Relaxed structures: Im-3m Li(110) on Pnma Ru4Si3(001)

15 cells of Li(110) on 6 of Ru4Si3(001), with [001] along [100]; the film is strained by −0.7% and −2.1% in the plane and +0.7% along its normal. The learned potential PET-MAD placed the film on the substrate, for up to three pairs of terminations. DFT then relaxed up to 6 Å on each side of the interface, with the rest of the substrate held and the rest of the film rigid, and the same atoms of each slab alone.

The interface (Li75Ru96Si72), relaxed in r2SCAN+rVV10:
243
Lattice="0 10.3445 0 -12.0214 -5.1723 0 0 0 40.32" pbc="T T F"
Ru -11.022 -3.479 6.821
Si -11.018 -0.781 6.794
Si -7.01 -0.782 6.794
Si -3.003 -0.781 6.794
Ru -11.022 1.693 6.821
Ru -7.015 1.693 6.821
Ru -3.008 1.693 6.821
Si -11.018 4.391 6.794
Si -7.01 4.391 6.794
Si -3.003 4.391 6.794
Ru -7.015 6.865 6.821
Ru -3.008 6.865 6.821
Si -9.018 0.82 7.779
Si -5.011 0.82 7.779
Si -1.004 0.82 7.779
Si -9.018 5.992 7.779
Si -5.011 5.992 7.779
Si -1.004 5.992 7.779
Ru -9.016 -1.637 7.867
Ru -5.008 -1.637 7.867
Ru -9.016 3.535 7.867
Ru -5.008 3.535 7.867
Ru -1.001 3.535 7.867
Ru -1.001 8.707 7.867
Si -11.02 -2.611 9.027
Si -7.013 -2.611 9.027
Si -11.02 2.562 9.027
Si -7.013 2.562 9.027
Si -3.005 2.562 9.027
Si -3.005 7.734 9.027
Ru -11.021 -0.002 9.143
Ru -7.014 -0.002 9.143
Ru -3.006 -0.002 9.143
Ru -11.021 5.171 9.143
Ru -7.014 5.17 9.143
Ru -3.006 5.17 9.143
Ru -9.015 -3.402 10.083
Ru -9.015 1.77 10.083
Ru -5.008 1.77 10.083
Ru -1.001 1.77 10.083
Ru -5.008 6.943 10.083
Ru -1.001 6.943 10.083
Si -9.015 -0.688 10.389
Si -5.008 -0.688 10.389
Si -9.015 4.485 10.389
Si -5.008 4.485 10.389
Si -1 4.485 10.389
Si -1 9.657 10.389
Ru -11.018 -1.783 11.286
Ru -7.011 -1.783 11.286
Ru -11.018 3.389 11.286
Ru -7.011 3.389 11.286
Ru -3.004 3.389 11.286
Ru -3.004 8.561 11.286
Ru -11.02 -4.376 11.753
Ru -11.02 0.796 11.753
Ru -7.013 0.796 11.753
Ru -3.005 0.796 11.753
Ru -7.013 5.968 11.753
Ru -3.005 5.968 11.753
Si -9.016 -3.228 12.544
Si -9.016 1.945 12.544
Si -5.009 1.945 12.544
Si -1.002 1.945 12.544
Si -5.009 7.117 12.544
Si -1.002 7.117 12.544
Ru -9.016 -0.82 12.982
Ru -5.009 -0.82 12.982
Ru -9.016 4.352 12.982
Ru -5.009 4.352 12.982
Ru -1.002 4.352 12.982
Ru -1.002 9.524 12.982
Ru -11.02 -2.633 13.963
Ru -7.013 -2.633 13.963
Si -11.02 -0.025 14.02
Si -7.013 -0.025 14.02
Si -3.005 -0.025 14.02
Ru -11.02 2.539 13.963
Ru -7.013 2.539 13.963
Ru -3.005 2.539 13.963
Si -11.02 5.148 14.02
Si -7.013 5.148 14.02
Si -3.005 5.148 14.02
Ru -3.005 7.711 13.963
Si -9.016 -1.805 15.213
Si -5.009 -1.805 15.213
Si -9.016 3.367 15.213
Si -5.009 3.367 15.213
Si -1.002 3.367 15.213
Si -1.002 8.54 15.213
Ru -9.016 0.896 15.282
Ru -5.009 0.896 15.282
Ru -1.002 0.896 15.282
Ru -9.016 6.068 15.282
Ru -5.009 6.068 15.282
Ru -1.002 6.068 15.282
Ru -11.02 -0.896 16.298
Ru -7.013 -0.896 16.298
Ru -3.005 -0.896 16.298
Ru -11.02 4.276 16.298
Ru -7.013 4.276 16.298
Ru -3.005 4.276 16.298
Si -11.02 -3.367 16.367
Si -11.02 1.805 16.367
Si -7.013 1.805 16.367
Si -3.005 1.805 16.367
Si -7.013 6.977 16.367
Si -3.005 6.977 16.367
Si -9.011 0.022 17.541
Si -5.007 0.016 17.546
Si -0.998 0.021 17.542
Si -9.013 5.196 17.54
Si -5.003 5.192 17.546
Si -1.009 5.196 17.543
Ru -9.013 -2.55 17.594
Ru -9.014 2.621 17.593
Ru -5.006 2.625 17.6
Ru -1.002 2.623 17.598
Ru -5.008 7.796 17.606
Ru -1.003 7.794 17.598
Ru -11.016 -4.36 18.6
Ru -11.021 0.807 18.594
Ru -7.007 0.81 18.604
Ru -3.002 0.807 18.6
Ru -7.007 5.982 18.6
Ru -3.008 5.984 18.613
Si -11.02 -1.992 19.079
Si -7.007 -2.001 19.111
Si -11.02 3.169 19.098
Si -7.01 3.181 19.075
Si -3.004 3.175 19.094
Si -3.007 8.349 19.093
Ru -9.014 -0.799 19.793
Ru -5.004 -0.8 19.813
Ru -9.016 4.372 19.791
Ru -5.011 4.373 19.808
Ru -1.001 4.373 19.798
Ru -1.001 9.542 19.796
Ru -8.999 -3.381 20.283
Ru -9.022 1.787 20.281
Ru -4.992 1.785 20.294
Ru -1.008 1.785 20.296
Ru -5.015 6.96 20.33
Ru -1.002 6.961 20.294
Si -11.01 -4.585 21.067
Si -11.032 0.588 21.066
Si -7.01 0.597 21.084
Si -3 0.564 21.093
Si -6.996 5.72 21.071
Si -3.006 5.774 21.118
Ru -11.027 -1.767 21.491
Ru -7.01 -1.74 21.524
Ru -11.019 3.411 21.516
Ru -7.022 3.372 21.493
Ru -2.99 3.414 21.506
Ru -3 8.555 21.515
Ru -9.055 0.094 22.396
Ru -5.004 0.082 22.431
Ru -0.975 0.077 22.408
Ru -5.002 5.232 22.445
Ru -9.008 5.26 22.389
Ru -0.99 5.255 22.412
Si -9.022 -2.485 22.516
Si -9.024 2.664 22.541
Si -5.003 2.724 22.518
Si -1.005 2.672 22.555
Si -4.997 7.899 22.6
Si -1.001 7.867 22.555
Li -6.971 6.724 23.449
Li -10.998 -3.63 23.486
Li -11.098 1.535 23.54
Li -6.929 1.466 23.528
Li -3.088 1.512 23.575
Li -2.984 6.704 23.687
Li -2.844 -1.024 23.914
Li -7.136 4.133 23.883
Li -11.029 -1.057 23.955
Li -7.344 -1.07 24.014
Li -10.883 4.147 24.033
Li -2.867 4.116 23.969
Li -0.968 1.045 24.891
Li -9.009 1.227 24.907
Li -8.933 6.409 24.972
Li -5.069 -0.652 25.193
Li -5.21 5.863 25.179
Li -5.11 2.574 25.284
Li -0.856 5.993 25.559
Li -0.96 8.961 26.173
Li -9.685 -1.101 26.491
Li -0.679 3.159 26.471
Li -7.674 4.22 26.632
Li -3.132 0.878 26.719
Li -10.769 -4.478 26.785
Li -6.999 -2.613 26.761
Li -7.052 0.81 26.765
Li -10.296 2.622 26.825
Li -3.347 4.383 26.782
Li -3.523 7.67 26.753
Li -10.132 -2.606 29.046
Li -7.727 -0.881 29.046
Li -2.919 -0.881 29.046
Li -10.132 0.843 29.046
Li -5.323 0.843 29.046
Li -0.514 0.843 29.046
Li -7.727 2.567 29.046
Li -2.919 2.567 29.046
Li -10.132 4.291 29.046
Li -5.323 4.291 29.046
Li -0.514 4.291 29.046
Li -7.727 6.015 29.046
Li -2.919 6.015 29.046
Li -5.323 7.739 29.046
Li -0.514 7.739 29.046
Li -10.134 -4.326 31.473
Li -7.73 -2.602 31.473
Li -10.134 -0.878 31.473
Li -5.326 -0.878 31.473
Li -7.73 0.846 31.473
Li -2.922 0.846 31.473
Li -10.134 2.57 31.473
Li -5.326 2.57 31.473
Li -0.517 2.57 31.473
Li -7.73 4.295 31.473
Li -2.922 4.294 31.473
Li -5.326 6.019 31.473
Li -0.517 6.019 31.473
Li -2.922 7.743 31.473
Li -0.517 9.467 31.473
Li -10.143 -2.599 33.844
Li -7.739 -0.875 33.844
Li -2.93 -0.875 33.844
Li -10.143 0.849 33.844
Li -5.335 0.849 33.844
Li -0.526 0.849 33.844
Li -7.739 2.573 33.844
Li -2.93 2.573 33.844
Li -10.143 4.297 33.844
Li -5.335 4.297 33.844
Li -0.526 4.297 33.844
Li -7.739 6.021 33.844
Li -2.93 6.021 33.844
Li -5.335 7.745 33.844
Li -0.526 7.745 33.844

The strained slab of Im-3m Li(110) alone (Li75), relaxed in r2SCAN+rVV10:
75
Lattice="0 10.3445 0 -12.0214 -5.1723 0 0 0 23.04" pbc="T T F"
Li -10.135 -2.587 6.725
Li -7.731 -0.863 6.725
Li -2.922 -0.863 6.725
Li -10.135 0.861 6.725
Li -5.326 0.861 6.725
Li -0.518 0.861 6.725
Li -7.731 2.585 6.725
Li -2.922 2.585 6.725
Li -10.135 4.309 6.725
Li -5.326 4.309 6.725
Li -0.518 4.309 6.725
Li -7.731 6.033 6.725
Li -2.922 6.033 6.725
Li -5.326 7.757 6.725
Li -0.518 7.757 6.725
Li -10.126 -4.314 9.095
Li -7.722 -2.59 9.095
Li -10.126 -0.866 9.095
Li -5.317 -0.866 9.095
Li -7.722 0.858 9.095
Li -2.913 0.858 9.095
Li -10.126 2.582 9.095
Li -5.317 2.582 9.095
Li -0.509 2.582 9.095
Li -7.722 4.306 9.095
Li -2.913 4.306 9.095
Li -5.317 6.03 9.095
Li -0.509 6.03 9.095
Li -2.913 7.755 9.095
Li -0.509 9.479 9.095
Li -10.122 -2.595 11.517
Li -7.718 -0.87 11.517
Li -2.909 -0.871 11.517
Li -10.122 0.854 11.517
Li -5.313 0.854 11.517
Li -0.505 0.854 11.517
Li -7.718 2.578 11.517
Li -2.909 2.578 11.517
Li -10.122 4.302 11.517
Li -5.313 4.302 11.517
Li -0.505 4.302 11.517
Li -7.718 6.026 11.517
Li -2.909 6.026 11.517
Li -5.313 7.75 11.517
Li -0.505 7.75 11.517
Li -10.125 -4.315 13.944
Li -7.721 -2.591 13.944
Li -10.125 -0.867 13.944
Li -5.316 -0.867 13.944
Li -7.721 0.857 13.944
Li -2.912 0.857 13.944
Li -10.125 2.581 13.944
Li -5.316 2.581 13.944
Li -0.508 2.581 13.944
Li -7.721 4.305 13.944
Li -2.912 4.305 13.944
Li -5.316 6.029 13.944
Li -0.508 6.029 13.944
Li -2.912 7.754 13.944
Li -0.508 9.478 13.944
Li -10.134 -2.588 16.315
Li -7.729 -0.864 16.315
Li -2.921 -0.864 16.315
Li -10.134 0.86 16.315
Li -5.325 0.86 16.315
Li -0.516 0.86 16.315
Li -7.729 2.584 16.315
Li -2.921 2.584 16.315
Li -10.134 4.308 16.315
Li -5.325 4.308 16.315
Li -0.516 4.308 16.315
Li -7.729 6.032 16.315
Li -2.921 6.032 16.315
Li -5.325 7.756 16.315
Li -0.516 7.756 16.315

The interface (Li75Ru96Si72), relaxed in r2SCAN+rVV10:
243
Lattice="0 10.3445 0 -12.0214 -5.1723 0 0 0 40.32" pbc="T T F"
Si -11.018 -2.623 6.787
Si -7.011 -2.623 6.787
Si -11.018 2.55 6.787
Si -7.011 2.55 6.787
Si -3.004 2.55 6.787
Si -3.004 7.722 6.787
Ru -11.015 -0.142 6.886
Ru -7.008 -0.142 6.886
Ru -3.001 -0.142 6.886
Ru -11.015 5.031 6.886
Ru -7.008 5.031 6.886
Ru -3.001 5.031 6.886
Ru -9.013 -3.386 7.707
Ru -9.013 1.786 7.707
Ru -5.006 1.786 7.707
Ru -0.999 1.786 7.707
Ru -5.006 6.959 7.707
Ru -0.999 6.959 7.707
Si -9.01 -0.616 8.161
Si -5.003 -0.616 8.161
Si -9.01 4.556 8.161
Si -5.003 4.556 8.161
Si -0.996 4.556 8.161
Si -0.996 9.728 8.161
Ru -11.017 -1.813 9.036
Ru -7.01 -1.813 9.036
Ru -11.017 3.359 9.036
Ru -7.01 3.359 9.036
Ru -3.003 3.359 9.036
Ru -3.003 8.531 9.036
Ru -11.019 -4.397 9.455
Ru -11.019 0.775 9.455
Ru -7.011 0.775 9.455
Ru -3.004 0.776 9.455
Ru -7.011 5.948 9.455
Ru -3.004 5.948 9.455
Si -9.013 -3.197 10.162
Si -9.013 1.975 10.162
Si -5.006 1.975 10.162
Si -0.999 1.975 10.162
Si -5.006 7.147 10.162
Si -0.999 7.147 10.162
Ru -9.016 -0.814 10.665
Ru -5.009 -0.814 10.665
Ru -9.016 4.358 10.665
Ru -5.009 4.358 10.665
Ru -1.002 4.358 10.665
Ru -1.002 9.53 10.665
Ru -11.02 -2.633 11.654
Ru -7.013 -2.633 11.654
Si -11.02 -0.025 11.711
Si -7.013 -0.025 11.711
Si -3.005 -0.025 11.711
Ru -11.02 2.539 11.654
Ru -7.013 2.539 11.654
Ru -3.005 2.539 11.654
Si -11.02 5.148 11.711
Si -7.013 5.148 11.711
Si -3.005 5.148 11.711
Ru -3.005 7.711 11.654
Si -9.016 -1.805 12.904
Si -5.009 -1.805 12.904
Si -9.016 3.367 12.904
Si -5.009 3.367 12.904
Si -1.002 3.367 12.904
Si -1.002 8.54 12.904
Ru -9.016 0.896 12.973
Ru -5.009 0.896 12.973
Ru -1.002 0.896 12.973
Ru -9.016 6.068 12.973
Ru -5.009 6.068 12.973
Ru -1.002 6.068 12.973
Ru -11.02 -0.896 13.989
Ru -7.013 -0.896 13.989
Ru -3.005 -0.896 13.989
Ru -11.02 4.276 13.989
Ru -7.013 4.276 13.989
Ru -3.005 4.276 13.989
Si -11.02 -3.367 14.058
Si -11.02 1.805 14.058
Si -7.013 1.805 14.058
Si -3.005 1.805 14.058
Si -7.013 6.977 14.058
Si -3.005 6.977 14.058
Ru -9.016 -2.539 15.307
Si -9.016 0.025 15.251
Si -5.009 0.025 15.251
Si -1.002 0.025 15.251
Ru -9.016 2.633 15.307
Ru -5.009 2.633 15.307
Ru -1.002 2.633 15.307
Si -9.016 5.197 15.251
Si -5.009 5.197 15.251
Si -1.002 5.197 15.251
Ru -5.009 7.806 15.307
Ru -1.002 7.806 15.307
Ru -11.02 -4.352 16.289
Ru -11.02 0.82 16.289
Ru -7.013 0.82 16.289
Ru -3.005 0.82 16.289
Ru -7.013 5.992 16.289
Ru -3.005 5.992 16.289
Si -11.02 -1.945 16.727
Si -7.013 -1.945 16.727
Si -11.02 3.228 16.727
Si -7.013 3.227 16.727
Si -3.005 3.228 16.727
Si -3.005 8.4 16.727
Ru -9.016 -0.796 17.518
Ru -5.009 -0.796 17.518
Ru -9.016 4.376 17.518
Ru -5.009 4.376 17.518
Ru -1.002 4.376 17.518
Ru -1.002 9.548 17.518
Ru -9.014 -3.384 17.997
Ru -9.016 1.782 17.998
Ru -5.012 1.784 17.991
Ru -1.005 1.783 17.988
Ru -5.007 6.959 17.999
Ru -1.002 6.958 17.99
Si -11.017 -4.468 18.872
Si -11.02 0.699 18.878
Si -7.013 0.698 18.878
Si -3.006 0.701 18.877
Si -7.011 5.884 18.881
Si -3.004 5.88 18.883
Ru -11.017 -1.753 19.178
Ru -7.011 -1.75 19.183
Ru -11.019 3.421 19.178
Ru -7.013 3.432 19.173
Ru -3.006 3.429 19.176
Ru -3.002 8.594 19.18
Ru -9.02 0.004 20.188
Ru -5.007 0.015 20.178
Ru -0.993 0.02 20.172
Si -9.018 2.645 20.248
Si -5.007 2.64 20.242
Si -0.999 2.638 20.235
Ru -9.017 5.196 20.175
Ru -5.01 5.193 20.182
Ru -0.998 5.193 20.17
Si -9.014 -2.522 20.277
Si -5.005 7.825 20.271
Si -1 7.807 20.254
Ru -11.022 -3.521 21.405
Si -2.991 -0.855 21.439
Ru -11.023 1.637 21.399
Ru -7.02 1.64 21.372
Ru -2.996 1.646 21.384
Si -11.02 4.325 21.442
Si -7.024 4.318 21.444
Si -3.018 4.317 21.45
Ru -7.017 6.816 21.402
Ru -3.002 6.809 21.406
Si -11.004 -0.865 21.451
Si -7.007 -0.87 21.455
Ru -4.981 -1.621 22.534
Si -9.006 0.898 22.546
Si -5.004 0.925 22.532
Ru -9.03 3.536 22.514
Ru -5.034 3.515 22.514
Ru -1.009 3.532 22.503
Ru -0.992 8.709 22.523
Ru -9.002 -1.638 22.578
Si -1.004 0.909 22.558
Si -9.029 6.109 22.568
Si -5.021 6.08 22.561
Si -1.008 6.061 22.569
Li -10.979 -0.11 23.819
Li -6.916 -0.148 23.838
Li -3.001 -0.103 23.812
Li -11.034 2.398 23.844
Li -7.067 2.407 23.808
Li -3.004 2.494 23.816
Li -11.001 5.115 23.818
Li -7.092 5.139 23.793
Li -3.09 5.101 23.814
Li -2.952 7.635 23.849
Li -11.124 -2.719 23.876
Li -6.867 -2.724 23.852
Li -1.044 4.262 25.024
Li -5.268 4.059 25.129
Li -9.013 3.911 25.272
Li -0.811 9.091 25.339
Li -8.954 -2.817 25.419
Li -8.933 0.282 25.477
Li -4.885 1.157 25.494
Li -4.742 6.803 25.85
Li -1.298 1.571 25.96
Li -1.637 6.463 26.36
Li -6.519 -1.248 26.523
Li -3.332 -1.044 26.465
Li -11.081 -1.317 26.741
Li -10.827 2.114 26.725
Li -3.288 3.749 26.723
Li -7.154 2.283 26.751
Li -10.748 5.617 26.775
Li -7.194 5.6 26.783
Li -11.362 -3.001 28.951
Li -8.957 -1.277 28.951
Li -4.149 -1.276 28.951
Li -11.362 0.448 28.951
Li -6.553 0.448 28.951
Li -1.745 0.448 28.951
Li -8.957 2.172 28.951
Li -4.149 2.172 28.951
Li -11.362 3.896 28.951
Li -6.553 3.896 28.951
Li -1.745 3.896 28.951
Li -8.957 5.62 28.951
Li -4.149 5.62 28.951
Li -6.553 7.344 28.951
Li -1.745 7.344 28.951
Li -11.365 -4.721 31.378
Li -8.96 -2.997 31.378
Li -11.365 -1.273 31.378
Li -6.556 -1.273 31.378
Li -8.96 0.451 31.378
Li -4.152 0.451 31.378
Li -11.365 2.175 31.378
Li -6.556 2.175 31.378
Li -1.748 2.175 31.378
Li -8.96 3.899 31.378
Li -4.152 3.899 31.378
Li -6.556 5.623 31.378
Li -1.748 5.623 31.378
Li -4.152 7.348 31.378
Li -1.748 9.072 31.378
Li -11.373 -2.994 33.749
Li -8.969 -1.27 33.749
Li -4.16 -1.27 33.749
Li -11.373 0.454 33.749
Li -6.565 0.454 33.749
Li -1.756 0.454 33.749
Li -8.969 2.178 33.749
Li -4.16 2.178 33.749
Li -11.373 3.902 33.749
Li -6.565 3.902 33.749
Li -1.756 3.902 33.749
Li -8.969 5.626 33.749
Li -4.16 5.626 33.749
Li -6.565 7.35 33.749
Li -1.756 7.35 33.749
